Relaxed surfaces of TiCd2S4 (I-42m)

Miller indices refer to the conventional cell with roughly a = 5.8 Å, c = 10.1 Å. A slab's termination, or an adsorbate's site, needn't be the most stable one. Unless it was free, the lattice is the bulk crystal's, which may come from another functional.

A (101) slab (6 Cd, 12 S and 3 Ti atoms), relaxed in r2SCAN+rVV10:
21
Lattice="5.7141 0 0 -2.8571 5.9367 0 0 0 28.2164" pbc="T T F"
S 4.006 2.945 7.076
S 1.462 5.078 8.24
Cd -0.322 1.402 8.339
Ti 2.854 3.399 8.895
S 1.605 1.692 9.783
Cd 0.069 5.527 10.29
S -1.429 3.579 10.684
S 4.332 0.149 12.314
Cd 2.955 4.08 12.765
S 1.571 2.105 13.489
Ti 2.967 0.437 14.108
S -1.286 4.706 14.727
Cd 0.098 2.73 15.452
S 4.332 0.724 15.903
S 1.428 3.231 17.532
Cd 2.926 1.283 17.927
S -1.252 5.118 18.434
Ti -0.003 3.411 19.322
Cd 2.535 5.408 19.877
S 4.319 1.733 19.977
S 1.149 3.865 21.14

A (001) slab (6 Cd, 12 S and 3 Ti atoms), relaxed in r2SCAN+rVV10:
21
Lattice="5.7141 0 0 0 5.7141 0 0 0 30.3119" pbc="T T F"
S 4.219 1.038 8.506
S 1.495 4.676 8.506
Cd 0 2.857 8.744
Ti 0 0 9.789
S 1.338 1.469 10.975
S 4.376 4.245 10.975
Cd 2.857 0 12.36
Cd 0 2.857 12.614
S 4.193 1.434 13.997
S 1.521 4.28 13.997
Ti 2.857 2.857 15.156
S 1.521 1.434 16.315
S 4.193 4.28 16.315
Cd 0 2.857 17.698
Cd 2.857 0 17.952
S 4.376 1.469 19.337
S 1.338 4.245 19.337
Ti 0 0 20.523
Cd 0 2.857 21.568
S 1.495 1.038 21.806
S 4.219 4.676 21.806

A (101) slab (8 Cd, 16 S and 4 Ti atoms), relaxed in r2SCAN+rVV10 with the first 10 atoms held:
28
Lattice="5.7141 0 0 -2.8571 5.9367 0 0 0 33.2253" pbc="T T F"
S 1.473 2.079 13.431
Ti 2.857 0.437 14.108
S -1.384 4.731 14.786
Cd 0 2.718 15.36
S 4.241 0.747 15.858
S 1.384 3.314 17.368
Cd 2.857 1.343 17.865
S -1.384 5.266 18.439
Ti 0 3.623 19.117
S 4.33 1.981 19.795
S 3.943 2.944 7.093
S 1.374 5.048 8.239
Cd -0.404 1.369 8.334
Ti 2.776 3.381 8.906
S 1.526 1.666 9.774
Cd -0.022 5.493 10.287
S -1.525 3.559 10.712
S 4.224 0.114 12.322
Cd 2.881 4.085 12.806
Cd -2.833 5.912 20.419
S 1.367 3.946 20.904
S 1.332 0.501 22.513
Cd -0.022 4.504 22.938
S 4.383 2.395 23.451
Ti -0.082 0.679 24.319
Cd 2.453 2.692 24.892
S 1.374 4.948 24.986
S 1.086 1.116 26.133
